Relaxed point defects in Si3N4 (P63/m)

Each is one defect in a periodic cell, named by the atoms that it adds and removes. Nearby atoms may have rearranged, and its site needn't be the most stable one. Unless it was free, the lattice is the bulk crystal's, which may come from another functional.

Fe in place of one Si atom (FeN48Si35, charge +2, atomic moments summing to 1.8 μB), loosely relaxed in r2SCAN:
84
Lattice="3.8028 -6.5866 5.8114 -7.6056 0 5.8114 -3.8028 -6.5866 -5.8114" pbc="T T T"
N -2.779 -8.777 -2.177
N -6.187 -6.383 -2.178
N -2.424 -4.614 -2.156
N -1.013 -11.021 -0.786
Si -3.602 -9.265 -0.734
N -5.174 -8.556 -0.726
N -9.032 -6.786 -0.72
N -1.416 -6.792 -0.726
Si -6.217 -5.437 -0.72
Si -1.583 -5.059 -0.702
N -4.826 -4.403 -0.708
N -1.374 -1.979 -0.729
Fe -0.243 -10.504 0.724
N -7.602 -8.775 0.735
N -2.779 -8.787 0.725
N 0.009 -8.775 0.721
Si -6.011 -8.104 0.723
Si -8.988 -7.748 0.727
Si -1.451 -7.707 0.726
N -6.193 -6.38 0.728
N -2.431 -4.616 0.736
Si -4.013 -3.905 0.745
N -3.8 -2.193 0.719
Si -2.204 -1.536 0.728
Si -2.465 -12.054 2.178
Si -5.396 -11.659 2.159
N -3.801 -10.977 2.176
N -1.013 -11.022 2.233
Si -3.601 -9.261 2.183
N -5.176 -8.555 2.177
N -9.036 -6.788 2.178
N -1.409 -6.793 2.177
Si -6.215 -5.434 2.178
Si 1.381 -5.422 2.178
Si -9.175 -5.073 2.233
Si -1.592 -5.059 2.185
N -7.605 -4.389 2.181
N -4.827 -4.403 2.187
N 0 -4.395 2.18
Si -7.377 -2.674 2.184
Si 0.211 -2.679 2.176
N -1.372 -1.977 2.182
N -6.225 -11.194 3.613
Si -7.789 -10.481 3.572
N -2.777 -8.77 3.627
N 0.003 -8.775 3.594
Si -6.004 -8.093 3.624
Si 1.606 -8.108 3.636
Si -9.003 -7.742 3.631
Si -1.387 -7.736 3.634
N -6.195 -6.38 3.631
N 1.422 -6.383 3.627
N -2.43 -4.616 3.63
Si -4.014 -3.907 3.635
N -6.588 -2.171 3.635
N -3.806 -2.188 3.639
Si -2.208 -1.53 3.633
Si -5.189 -1.154 3.631
Si -0.184 -10.485 3.687
N -7.605 -8.769 3.657
Si -5.372 -11.66 5.032
N -3.8 -10.976 5.082
Si -3.577 -9.261 5.082
N -5.174 -8.568 5.078
N -1.402 -6.793 5.083
Si 1.337 -5.464 5.084
Si -6.22 -5.424 5.074
Si -1.601 -5.07 5.078
N -7.602 -4.392 5.088
N -4.821 -4.411 5.083
N 0 -4.394 5.087
Si -7.39 -2.674 5.089
N -6.212 -11.18 6.539
N -2.785 -8.76 6.537
Si -5.935 -8.077 6.535
Si -1.377 -7.741 6.537
N -6.194 -6.382 6.535
N 1.424 -6.39 6.536
N -2.425 -4.612 6.529
Si -4.008 -3.903 6.52
N -6.585 -2.175 6.54
N -5.175 -8.571 7.99
N -1.405 -6.791 7.989
N -4.82 -4.41 7.969

Fe in place of one Si atom (FeN48Si35, charge -4, atomic moments summing to 2.2 μB), loosely relaxed in r2SCAN:
84
Lattice="3.8028 -6.5866 5.8114 -7.6056 0 5.8114 -3.8028 -6.5866 -5.8114" pbc="T T T"
N -2.789 -8.731 -2.188
N -6.157 -6.382 -2.232
N -2.353 -4.578 -2.157
N -1.093 -11.022 -0.814
N -5.183 -8.573 -0.754
Si -6.162 -5.41 -0.794
N -4.731 -4.465 -0.757
Si -3.579 -9.256 -0.72
N -8.971 -6.812 -0.75
N -1.39 -6.783 -0.728
Si -1.562 -5.067 -0.732
N -1.347 -1.974 -0.737
N -7.58 -8.775 0.706
N -2.824 -8.683 0.698
Si -5.955 -8.125 0.743
Si -1.354 -7.763 0.734
Si -8.952 -7.721 0.727
N -6.162 -6.387 0.696
N -2.376 -4.601 0.732
Si -3.981 -3.95 0.676
N -3.804 -2.233 0.739
Si -2.225 -1.526 0.697
N -0.016 -8.721 0.805
Fe -0.418 -10.818 1.16
Si -2.344 -11.944 2.098
N -3.903 -11.069 2.07
Si -3.352 -9.428 2.219
N -5.131 -8.618 2.175
N -8.963 -6.809 2.198
N -1.426 -6.772 2.194
Si -6.2 -5.447 2.156
Si -9.201 -5.064 2.172
Si -1.567 -5.069 2.184
N -7.562 -4.401 2.196
N -4.784 -4.437 2.153
N 0.024 -4.381 2.172
Si -7.395 -2.688 2.182
Si 0.225 -2.662 2.176
N -1.371 -1.983 2.151
N -1.736 -10.383 2.569
Si -0.217 -10.459 3.429
N -6.242 -11.239 3.633
N -7.588 -8.795 3.62
Si -5.976 -8.154 3.609
Si 1.586 -8.103 3.623
Si -8.955 -7.751 3.648
N -6.15 -6.402 3.617
N 1.393 -6.391 3.583
N -2.415 -4.611 3.631
Si -3.993 -3.91 3.602
N -6.57 -2.197 3.639
N -3.787 -2.197 3.601
Si -2.195 -1.499 3.607
Si -5.175 -1.167 3.623
Si -7.831 -10.519 3.686
N 0.013 -8.733 3.717
N -2.901 -8.548 3.712
Si -1.385 -7.727 3.652
N -3.76 -10.963 5.035
Si -5.378 -11.652 5.098
Si -3.618 -9.231 5.094
N -5.216 -8.591 5.108
N -1.402 -6.776 5.113
Si -6.188 -5.448 5.069
Si 1.389 -5.427 5.056
Si -1.588 -5.063 5.096
N -7.563 -4.399 5.106
N -4.815 -4.383 5.051
N -0.019 -4.381 5.055
Si -7.377 -2.683 5.089
N -6.133 -11.28 6.534
N -2.782 -8.772 6.547
Si -1.369 -7.76 6.535
N -6.116 -6.368 6.52
N 1.293 -6.441 6.467
N -2.484 -4.659 6.517
Si -4.018 -3.896 6.525
N -6.56 -2.165 6.536
Si -6.083 -8.147 6.553
N -5.157 -8.555 7.997
N -1.466 -6.83 7.988
Si -6.189 -5.427 7.973
Si -1.645 -5.099 7.979
N -4.813 -4.381 7.969

Fe in place of one Si atom (FeN48Si35, charge -3, atomic moments summing to 3 μB), loosely relaxed in r2SCAN:
84
Lattice="3.8028 -6.5866 5.8114 -7.6056 0 5.8114 -3.8028 -6.5866 -5.8114" pbc="T T T"
N -2.788 -8.732 -2.182
N -6.205 -6.423 -2.188
N -2.367 -4.599 -2.162
N -1.133 -10.972 -0.816
N -8.972 -6.815 -0.751
Si -6.152 -5.422 -0.761
N -4.737 -4.452 -0.773
Si -3.569 -9.268 -0.717
N -5.176 -8.583 -0.739
N -1.406 -6.777 -0.728
Si -1.573 -5.065 -0.724
N -1.358 -1.949 -0.729
N -7.581 -8.773 0.708
N -2.801 -8.708 0.705
Si -5.958 -8.126 0.748
Si -8.954 -7.72 0.728
Si -1.349 -7.747 0.73
N -6.156 -6.388 0.711
N -2.384 -4.589 0.733
Si -3.981 -3.927 0.667
N -3.792 -2.2 0.724
Si -2.207 -1.505 0.719
N 0.019 -8.663 0.77
Fe -0.213 -10.691 1.058
N -3.984 -11.052 2.137
N -4.785 -4.421 2.143
Si -2.576 -12.022 2.201
Si -3.395 -9.422 2.193
N -5.124 -8.607 2.178
N -8.97 -6.806 2.197
N -1.436 -6.768 2.192
Si -6.189 -5.442 2.165
Si 1.408 -5.42 2.176
Si -9.174 -5.066 2.179
Si -1.575 -5.063 2.184
N -7.549 -4.398 2.214
N 0.016 -4.378 2.186
Si -7.391 -2.687 2.183
Si 0.229 -2.662 2.182
N -1.368 -1.98 2.168
N -1.648 -10.634 2.404
Si -0.204 -10.489 3.406
N -6.281 -11.255 3.648
N -7.581 -8.782 3.622
Si -5.969 -8.141 3.614
Si 1.577 -8.108 3.616
Si -8.956 -7.746 3.649
Si -1.378 -7.733 3.637
N -6.147 -6.392 3.623
N 1.375 -6.392 3.608
N -2.424 -4.612 3.632
Si -4.005 -3.915 3.601
N -6.576 -2.189 3.639
N -3.795 -2.208 3.597
Si -2.203 -1.541 3.63
Si -5.178 -1.175 3.626
Si -7.853 -10.497 3.688
N -0.002 -8.76 3.669
N -2.832 -8.655 3.675
N -3.742 -10.979 5.017
N -4.833 -4.368 5.047
Si -5.351 -11.661 5.073
Si -3.595 -9.253 5.081
N -5.175 -8.568 5.099
N -1.405 -6.787 5.101
Si -6.2 -5.432 5.072
Si 1.382 -5.411 5.063
Si -1.608 -5.07 5.094
N -7.58 -4.388 5.107
N -0.035 -4.392 5.091
Si -7.387 -2.672 5.09
N -6.039 -11.253 6.521
N -2.775 -8.786 6.54
Si -6.042 -8.105 6.544
Si -1.381 -7.764 6.528
N 1.393 -6.376 6.545
N -6.104 -6.343 6.527
N -2.513 -4.675 6.512
Si -4.04 -3.89 6.522
N -6.568 -2.158 6.537
N -5.146 -8.536 7.996
N -1.459 -6.83 7.984
Si -1.727 -5.109 7.986
N -4.827 -4.369 7.976

Fe in place of one Si atom (FeN48Si35, charge -1, atomic moments summing to 4.5 μB), relaxed in r2SCAN:
84
Lattice="3.8028 -6.5866 5.8114 -7.6056 0 5.8114 -3.8028 -6.5866 -5.8114" pbc="T T T"
N -2.79 -8.752 -2.177
N -6.243 -6.416 -2.155
N -2.407 -4.596 -2.179
N -1.108 -11.032 -0.883
Si -3.585 -9.274 -0.723
N -5.174 -8.567 -0.723
N -8.997 -6.805 -0.739
N -1.437 -6.771 -0.734
Si -6.208 -5.441 -0.722
Si -1.585 -5.051 -0.728
N -4.796 -4.44 -0.684
N -1.374 -1.961 -0.734
Fe -0.256 -10.513 0.727
N -7.6 -8.781 0.715
N -2.782 -8.758 0.727
N 0.018 -8.632 0.731
Si -6.008 -8.11 0.729
Si -8.979 -7.732 0.727
Si -1.387 -7.709 0.729
N -6.192 -6.388 0.736
N -2.404 -4.592 0.734
Si -3.997 -3.916 0.74
N -3.799 -2.197 0.729
Si -2.21 -1.51 0.722
Si -2.453 -12.036 2.207
Si -5.41 -11.659 2.176
N -3.828 -10.985 2.167
Si -3.587 -9.274 2.178
N -5.175 -8.562 2.181
N -8.993 -6.803 2.192
N -1.445 -6.772 2.193
Si -6.208 -5.437 2.185
Si 1.395 -5.422 2.172
Si -9.167 -5.073 2.181
Si -1.581 -5.054 2.187
N -7.572 -4.39 2.207
N -4.803 -4.424 2.183
N 0.01 -4.381 2.184
Si -7.39 -2.676 2.18
Si 0.215 -2.664 2.181
N -1.373 -1.966 2.177
N -1.103 -11.043 2.337
N -6.225 -11.206 3.63
Si -7.82 -10.507 3.61
N -7.6 -8.785 3.628
N -2.788 -8.758 3.63
N -0.009 -8.798 3.647
Si -6.01 -8.112 3.638
Si 1.578 -8.122 3.616
Si -8.981 -7.745 3.643
Si -1.382 -7.747 3.627
N -6.185 -6.384 3.637
N 1.353 -6.409 3.598
N -2.423 -4.606 3.636
Si -4.007 -3.914 3.626
N -6.582 -2.173 3.632
N -3.801 -2.207 3.616
Si -2.212 -1.534 3.638
Si -5.176 -1.161 3.627
Si -0.215 -10.52 3.658
Si -5.366 -11.661 5.082
N -3.77 -10.978 5.059
Si -3.588 -9.265 5.081
N -5.163 -8.549 5.084
N -1.419 -6.798 5.084
Si -6.212 -5.419 5.08
Si 1.352 -5.449 5.051
Si -1.602 -5.073 5.087
N -7.595 -4.38 5.092
N -4.819 -4.394 5.067
N -0.023 -4.398 5.087
Si -7.393 -2.663 5.084
N -6.107 -11.24 6.538
N -2.776 -8.771 6.537
Si -6.003 -8.075 6.535
Si -1.379 -7.747 6.535
N 1.392 -6.378 6.534
N -6.138 -6.342 6.527
N -2.442 -4.628 6.532
Si -4.014 -3.908 6.52
N -6.585 -2.162 6.538
N -5.162 -8.548 7.987
N -1.414 -6.798 7.985
N -4.815 -4.399 7.957

Fe in place of one Si atom (FeN48Si35, charge +1, atomic moments summing to 2.8 μB), loosely relaxed in r2SCAN:
84
Lattice="3.8028 -6.5866 5.8114 -7.6056 0 5.8114 -3.8028 -6.5866 -5.8114" pbc="T T T"
N -2.782 -8.77 -2.176
N -6.218 -6.402 -2.169
N -2.418 -4.611 -2.17
N -1.063 -11.047 -0.789
Si -3.599 -9.269 -0.73
N -5.177 -8.562 -0.722
N -9.023 -6.781 -0.724
N -1.411 -6.787 -0.727
Si -6.216 -5.443 -0.724
Si -1.584 -5.055 -0.715
N -4.816 -4.421 -0.715
N -1.377 -1.977 -0.731
Fe -0.244 -10.47 0.726
N -7.609 -8.774 0.737
N -2.773 -8.779 0.726
N 0.054 -8.716 0.721
Si -6.015 -8.105 0.726
Si -8.991 -7.733 0.727
Si -1.429 -7.705 0.726
N -6.193 -6.383 0.729
N -2.424 -4.616 0.732
Si -4.01 -3.918 0.734
N -3.801 -2.204 0.715
Si -2.21 -1.535 0.726
Si -2.477 -12.06 2.187
Si -5.411 -11.659 2.167
N -1.061 -11.055 2.24
N -3.819 -10.982 2.172
Si -3.598 -9.268 2.181
N -5.178 -8.558 2.178
N -9.024 -6.784 2.181
N -1.406 -6.79 2.181
Si -6.211 -5.437 2.179
Si 1.384 -5.421 2.181
Si -9.171 -5.057 2.205
Si -1.588 -5.057 2.183
N -7.586 -4.39 2.193
N -4.818 -4.413 2.18
N 0.003 -4.389 2.182
Si -7.369 -2.678 2.184
Si 0.211 -2.672 2.178
N -1.376 -1.977 2.181
N -6.23 -11.195 3.626
Si -7.808 -10.498 3.61
N -2.773 -8.774 3.623
N 0 -8.794 3.59
Si -6.004 -8.098 3.631
Si 1.599 -8.115 3.626
Si -8.998 -7.738 3.631
Si -1.38 -7.746 3.632
N -6.194 -6.38 3.634
N 1.385 -6.398 3.617
N -2.432 -4.62 3.63
Si -4.015 -3.91 3.628
N -6.58 -2.172 3.637
N -3.805 -2.196 3.634
Si -2.212 -1.535 3.636
Si -5.182 -1.151 3.634
Si -0.201 -10.513 3.655
N -7.606 -8.777 3.668
Si -5.372 -11.645 5.06
N -3.785 -10.978 5.07
Si -3.569 -9.267 5.081
N -5.152 -8.551 5.074
N -1.403 -6.798 5.081
Si 1.327 -5.471 5.078
Si -6.217 -5.417 5.075
Si -1.609 -5.074 5.083
N -7.601 -4.387 5.089
N -4.823 -4.398 5.078
N -0.016 -4.396 5.089
Si -7.391 -2.669 5.087
N -6.152 -11.136 6.539
N -2.775 -8.767 6.536
Si -5.91 -8.057 6.534
Si -1.374 -7.745 6.537
N -6.168 -6.36 6.533
N 1.382 -6.4 6.536
N -2.441 -4.621 6.532
Si -4.018 -3.903 6.527
N -6.586 -2.17 6.54
N -5.152 -8.553 7.993
N -1.407 -6.793 7.989
N -4.823 -4.4 7.981

In in place of one Si atom (InN48Si35, charge -1), loosely relaxed in r2SCAN:
84
Lattice="3.8028 -6.5866 5.8114 -7.6056 0 5.8114 -3.8028 -6.5866 -5.8114" pbc="T T T"
N -2.792 -8.749 -2.175
N -2.396 -4.578 -2.187
N -6.281 -6.441 -2.136
Si -4.023 -3.955 -2.12
N -1.161 -11.069 -0.981
Si -3.581 -9.286 -0.724
N -5.167 -8.567 -0.717
N -8.983 -6.813 -0.746
N -1.473 -6.75 -0.739
Si -6.199 -5.45 -0.718
Si -1.583 -5.032 -0.731
N -4.776 -4.467 -0.655
N -1.377 -1.955 -0.742
In -0.3 -10.488 0.728
N -7.596 -8.781 0.712
N -2.752 -8.785 0.728
N 0.033 -8.505 0.741
Si -6.006 -8.111 0.733
Si -8.972 -7.727 0.727
Si -1.399 -7.659 0.733
N -6.194 -6.391 0.744
N -2.386 -4.569 0.739
N -3.797 -2.2 0.726
Si -2.207 -1.512 0.72
Si -3.987 -3.92 0.754
Si -2.491 -12.06 2.23
Si -5.425 -11.665 2.171
N -3.848 -10.993 2.157
Si -3.587 -9.285 2.181
N -5.174 -8.563 2.184
N -8.976 -6.81 2.203
N -1.49 -6.753 2.204
Si -6.196 -5.442 2.19
Si 1.403 -5.412 2.17
Si -9.141 -5.079 2.183
Si -1.577 -5.037 2.195
N -7.551 -4.393 2.226
N -4.789 -4.436 2.187
N 0.018 -4.374 2.189
Si -7.384 -2.68 2.182
Si 0.22 -2.657 2.18
N -1.37 -1.962 2.178
N -1.155 -11.086 2.433
N -6.225 -11.212 3.631
Si -7.823 -10.517 3.579
N -2.793 -8.757 3.628
N -0.023 -8.818 3.639
Si -6.008 -8.116 3.648
Si 1.566 -8.137 3.6
Si -1.388 -7.748 3.623
N -6.183 -6.387 3.643
N 1.302 -6.432 3.573
N -2.418 -4.589 3.642
Si -4.003 -3.913 3.622
N -6.576 -2.167 3.631
N -3.797 -2.216 3.603
Si -2.212 -1.545 3.644
Si -5.165 -1.165 3.624
N -7.6 -8.795 3.651
Si -8.982 -7.746 3.651
N -3.75 -10.982 5.037
Si 1.316 -5.472 5.026
Si -5.341 -11.672 5.077
Si -3.583 -9.27 5.08
N -5.156 -8.55 5.091
N -1.417 -6.802 5.083
Si -6.204 -5.405 5.075
Si -1.614 -5.077 5.089
N -7.591 -4.373 5.094
N -4.82 -4.377 5.051
N -0.04 -4.406 5.093
Si -7.391 -2.653 5.081
N -6.04 -11.268 6.536
N -2.772 -8.779 6.536
Si -5.981 -8.03 6.534
Si -1.378 -7.753 6.532
N 1.391 -6.377 6.533
N -6.09 -6.307 6.521
N -2.457 -4.641 6.528
Si -4.017 -3.905 6.503
N -6.586 -2.148 6.536
N -4.813 -4.387 7.935
N -5.154 -8.547 7.98
N -1.409 -6.802 7.98

In in place of one Si atom (InN48Si35, charge +1), loosely relaxed in r2SCAN:
84
Lattice="3.8028 -6.5866 5.8114 -7.6056 0 5.8114 -3.8028 -6.5866 -5.8114" pbc="T T T"
N -2.797 -8.761 -2.173
N -2.397 -4.591 -2.183
N -6.289 -6.45 -2.136
Si -4.024 -3.977 -2.118
N -1.161 -11.086 -0.977
Si -3.589 -9.29 -0.723
N -5.174 -8.575 -0.715
N -8.981 -6.822 -0.746
N -1.465 -6.761 -0.736
Si -6.193 -5.462 -0.718
Si -1.589 -5.041 -0.724
N -4.779 -4.474 -0.655
N -1.383 -1.966 -0.743
In -0.301 -10.531 0.73
N -7.6 -8.79 0.725
N -2.758 -8.796 0.73
N 0.028 -8.527 0.738
Si -6.009 -8.116 0.733
Si -8.979 -7.737 0.728
Si -1.429 -7.66 0.734
N -6.207 -6.396 0.745
N -2.388 -4.579 0.741
N -3.799 -2.211 0.712
Si -2.204 -1.518 0.721
Si -3.989 -3.936 0.755
Si -2.495 -12.076 2.23
N -3.854 -11 2.16
Si -3.593 -9.284 2.183
N -5.182 -8.572 2.184
N -8.976 -6.821 2.204
N -1.474 -6.762 2.201
Si -6.188 -5.454 2.193
Si 1.401 -5.419 2.174
Si -9.136 -5.093 2.197
Si -1.581 -5.043 2.196
N -7.549 -4.401 2.24
N -4.792 -4.443 2.188
N 0.016 -4.38 2.187
Si -7.383 -2.682 2.183
Si 0.215 -2.658 2.179
N -1.375 -1.972 2.178
N -1.159 -11.098 2.434
N -6.225 -11.22 3.631
Si -7.823 -10.54 3.581
N -2.797 -8.763 3.627
N -0.025 -8.829 3.609
Si -6 -8.116 3.647
Si 1.573 -8.139 3.603
Si -1.399 -7.751 3.623
N -6.187 -6.395 3.647
N 1.297 -6.439 3.574
N -2.419 -4.6 3.641
Si -4.004 -3.929 3.622
N -6.582 -2.171 3.629
N -3.802 -2.224 3.596
Si -2.211 -1.555 3.642
Si -5.173 -1.173 3.618
N -7.605 -8.803 3.687
Si -9.001 -7.752 3.655
N -3.749 -10.988 5.024
Si 1.31 -5.489 5.031
Si -5.335 -11.684 5.064
Si -3.581 -9.27 5.078
N -5.164 -8.57 5.091
N -1.415 -6.811 5.081
Si -6.2 -5.412 5.074
Si -1.622 -5.089 5.088
N -7.592 -4.379 5.092
N -4.824 -4.379 5.053
N -0.042 -4.414 5.1
Si -7.394 -2.651 5.081
N -6.017 -11.271 6.536
N -2.776 -8.789 6.536
Si -5.959 -8.029 6.534
Si -1.384 -7.76 6.529
N 1.386 -6.386 6.536
N -6.096 -6.316 6.523
N -2.462 -4.649 6.528
Si -4.021 -3.917 6.504
N -6.59 -2.154 6.535
N -4.818 -4.389 7.94
N -5.163 -8.564 7.978
N -1.408 -6.812 7.977
Si -1.635 -5.094 7.977

In in place of one Si atom (InN48Si35, atomic moments summing to 0.7 μB), loosely relaxed in r2SCAN:
84
Lattice="3.8028 -6.5866 5.8114 -7.6056 0 5.8114 -3.8028 -6.5866 -5.8114" pbc="T T T"
N -2.792 -8.747 -2.174
N -2.391 -4.587 -2.184
N -6.271 -6.442 -2.131
Si -4.017 -3.971 -2.118
N -1.17 -11.075 -0.991
Si -3.588 -9.288 -0.728
N -5.168 -8.571 -0.714
N -8.976 -6.817 -0.741
N -1.451 -6.75 -0.734
Si -6.196 -5.456 -0.712
Si -1.572 -5.022 -0.728
N -4.777 -4.461 -0.657
N -1.377 -1.958 -0.744
In -0.291 -10.559 0.728
N -7.591 -8.781 0.739
N -2.755 -8.789 0.73
N 0.039 -8.513 0.73
Si -6.001 -8.111 0.736
Si -8.97 -7.73 0.729
Si -1.449 -7.643 0.731
N -6.183 -6.394 0.748
N -2.385 -4.577 0.738
N -3.793 -2.2 0.7
Si -2.204 -1.509 0.72
Si -3.983 -3.92 0.753
Si -2.499 -12.07 2.235
Si -5.423 -11.67 2.172
N -3.846 -10.995 2.161
Si -3.59 -9.292 2.186
N -5.173 -8.567 2.19
N -8.966 -6.815 2.207
N -1.461 -6.755 2.197
Si -6.186 -5.441 2.189
Si 1.399 -5.403 2.171
Si -9.121 -5.083 2.191
Si -1.571 -5.028 2.194
N -7.54 -4.392 2.228
N -4.784 -4.432 2.185
N 0.02 -4.368 2.187
Si -7.369 -2.683 2.183
Si 0.218 -2.651 2.177
N -1.372 -1.964 2.177
N -1.163 -11.09 2.444
N -6.22 -11.213 3.634
Si -7.817 -10.534 3.58
N -2.792 -8.755 3.629
N -0.017 -8.816 3.567
Si -5.991 -8.105 3.648
Si 1.585 -8.126 3.604
Si -1.397 -7.743 3.623
N -6.174 -6.385 3.646
N 1.31 -6.429 3.569
N -2.417 -4.602 3.639
Si -3.998 -3.913 3.622
N -6.576 -2.161 3.632
N -3.795 -2.215 3.606
Si -2.209 -1.547 3.644
Si -5.162 -1.163 3.624
N -7.597 -8.793 3.721
Si -8.994 -7.743 3.651
N -3.742 -10.983 5.041
Si 1.305 -5.478 5.027
Si -5.326 -11.679 5.072
Si -3.569 -9.277 5.084
N -5.149 -8.552 5.091
N -1.41 -6.806 5.078
Si -6.199 -5.394 5.069
Si -1.613 -5.08 5.089
N -7.585 -4.368 5.095
N -4.813 -4.375 5.056
N -0.041 -4.405 5.091
Si -7.386 -2.649 5.082
N -6.006 -11.264 6.539
N -2.768 -8.774 6.537
Si -5.918 -8.004 6.533
Si -1.375 -7.75 6.532
N 1.393 -6.376 6.533
N -6.098 -6.304 6.52
N -2.453 -4.646 6.529
Si -4.008 -3.905 6.505
N -6.585 -2.145 6.537
N -4.812 -4.384 7.937
N -5.15 -8.55 7.98
N -1.405 -6.805 7.98

Ge in place of one N atom (GeN47Si36, charge -1), loosely relaxed in r2SCAN:
84
Lattice="3.8028 -6.5866 5.8114 -7.6056 0 5.8114 -3.8028 -6.5866 -5.8114" pbc="T T T"
N -2.777 -8.7 -2.186
N -6.155 -6.373 -2.195
N -2.435 -4.604 -2.105
N -1.257 -10.783 -0.811
N -8.734 -6.874 -0.808
Si -3.577 -9.25 -0.741
N -5.158 -8.537 -0.738
N -1.398 -6.761 -0.715
Si -6.209 -5.429 -0.73
Si -1.583 -5.037 -0.691
N -4.817 -4.391 -0.709
N -1.34 -1.936 -0.728
Si -0.478 -10.32 0.728
N -7.549 -8.811 0.722
N -2.797 -8.729 0.731
N -0.038 -8.672 0.749
Si -5.984 -8.102 0.723
Si -8.892 -7.723 0.725
Si -1.422 -7.664 0.743
N -6.158 -6.377 0.725
Si -4 -3.904 0.731
N -3.773 -2.188 0.705
Si -2.187 -1.481 0.718
N -2.412 -4.598 0.761
Si -2.474 -11.982 2.195
N -3.869 -10.976 2.16
Si -3.59 -9.269 2.19
N -5.165 -8.546 2.185
N -1.42 -6.755 2.204
Si -6.219 -5.438 2.183
Si 1.393 -5.406 2.179
Si -1.573 -5.035 2.201
N -7.587 -4.38 2.212
N -4.818 -4.41 2.173
N 0.017 -4.358 2.192
Si -7.388 -2.671 2.183
Si 0.254 -2.635 2.167
N -1.338 -1.945 2.155
N -1.253 -10.767 2.272
N -8.73 -6.858 2.254
Si -9.166 -5.138 2.268
N -6.266 -11.273 3.56
Si -7.823 -10.508 3.642
Si -0.223 -10.472 3.637
N 0.011 -8.756 3.645
N -2.81 -8.719 3.646
Si -5.992 -8.108 3.643
Si 1.603 -8.091 3.637
Si -1.385 -7.735 3.634
N -6.153 -6.379 3.648
N 1.413 -6.364 3.628
N -2.434 -4.634 3.635
Si -4.003 -3.928 3.618
N -6.559 -2.159 3.624
N -3.742 -2.24 3.558
Si -2.177 -1.512 3.614
Si -5.107 -1.2 3.591
N -7.556 -8.816 3.691
Si -8.916 -7.766 3.669
Si -5.363 -11.747 4.996
N -3.788 -10.975 5.05
Si -3.595 -9.265 5.092
N -5.18 -8.566 5.111
N -1.399 -6.795 5.082
Si -6.213 -5.418 5.086
Si 1.319 -5.394 5.066
Si -1.621 -5.08 5.08
N -7.59 -4.367 5.102
N -4.822 -4.39 5.071
N -0.062 -4.372 5.084
Si -7.354 -2.647 5.089
Ge -6.892 -12.157 6.543
N -2.774 -8.766 6.538
Si -6.023 -8.09 6.547
Si -1.363 -7.755 6.52
N -6.176 -6.36 6.542
N 1.382 -6.338 6.532
N -2.471 -4.673 6.51
Si -4.015 -3.911 6.53
N -6.507 -2.18 6.532
Si -1.63 -5.103 7.947
N -5.175 -8.55 7.991
N -1.374 -6.818 7.963
N -4.825 -4.386 7.98

Ge in place of one N atom (GeN47Si36, charge +1), loosely relaxed in r2SCAN:
84
Lattice="3.8028 -6.5866 5.8114 -7.6056 0 5.8114 -3.8028 -6.5866 -5.8114" pbc="T T T"
N -6.244 -6.409 -2.162
N -2.386 -4.506 -2.226
N -2.801 -8.786 -2.146
Si -1.448 -7.72 -2.103
N -1.008 -11.273 -0.762
N -1.652 -6.661 -0.76
N -4.793 -4.422 -0.758
N -1.377 -1.94 -0.758
Si -3.682 -9.287 -0.728
N -5.249 -8.589 -0.736
N -8.952 -6.837 -0.734
Si -6.192 -5.457 -0.727
Si -1.613 -4.947 -0.742
Ge 0 -8.781 0.403
Si -0.198 -10.943 0.717
N -3.022 -8.686 0.739
Si -6.022 -8.113 0.746
Si -8.977 -7.744 0.748
Si -1.773 -7.527 0.718
N -6.153 -6.391 0.736
N -2.413 -4.519 0.73
Si -4.023 -3.898 0.709
N -3.802 -2.195 0.662
Si -2.216 -1.535 0.708
N -7.606 -8.781 0.8
Si -2.486 -12.075 2.192
Si -5.417 -11.672 2.182
N -1.008 -11.191 2.198
N -3.83 -10.998 2.181
Si -3.661 -9.29 2.208
N -5.254 -8.591 2.241
N -8.948 -6.84 2.243
N -1.582 -6.702 2.199
Si -6.194 -5.441 2.181
Si 1.391 -5.357 2.207
Si -9.136 -5.11 2.209
Si -1.607 -4.979 2.193
N -7.572 -4.405 2.181
N -4.803 -4.419 2.171
N -0.002 -4.355 2.181
Si -7.312 -2.702 2.192
Si 0.205 -2.644 2.182
N -1.375 -1.95 2.171
N 0 -8.781 3.426
Si -0.212 -10.512 3.577
N -2.711 -8.85 3.584
Si 1.607 -8.101 3.576
Si -1.392 -7.731 3.578
N 1.297 -6.399 3.584
Si -4.01 -3.887 3.621
N -3.803 -2.195 3.569
Si -2.233 -1.529 3.621
Si -5.163 -1.168 3.622
N -6.199 -11.204 3.665
Si -7.799 -10.566 3.707
Si -5.962 -8.057 3.706
N -6.207 -6.353 3.664
N -2.427 -4.557 3.651
N -6.537 -2.203 3.65
N -7.605 -8.781 4.035
N -4.944 -8.412 5.049
Si -5.325 -11.717 5.084
N -3.766 -10.995 5.095
Si -3.478 -9.3 5.068
N -1.433 -6.808 5.055
Si 1.291 -5.51 5.068
Si -6.201 -5.34 5.083
Si -1.629 -5.08 5.086
N -7.606 -4.35 5.095
N -0.032 -4.412 5.095
N -4.812 -4.333 5.076
Si -7.387 -2.633 5.085
N -2.708 -8.82 6.54
Si -5.634 -7.874 6.527
Si -1.364 -7.737 6.521
N 1.321 -6.416 6.54
N -6.011 -6.212 6.549
N -2.458 -4.647 6.549
N -6.598 -2.133 6.549
N -6.174 -11.443 6.551
Si -4.015 -3.901 6.558
N -5.015 -8.453 8.008
N -1.425 -6.802 7.983
N -4.811 -4.328 8.053
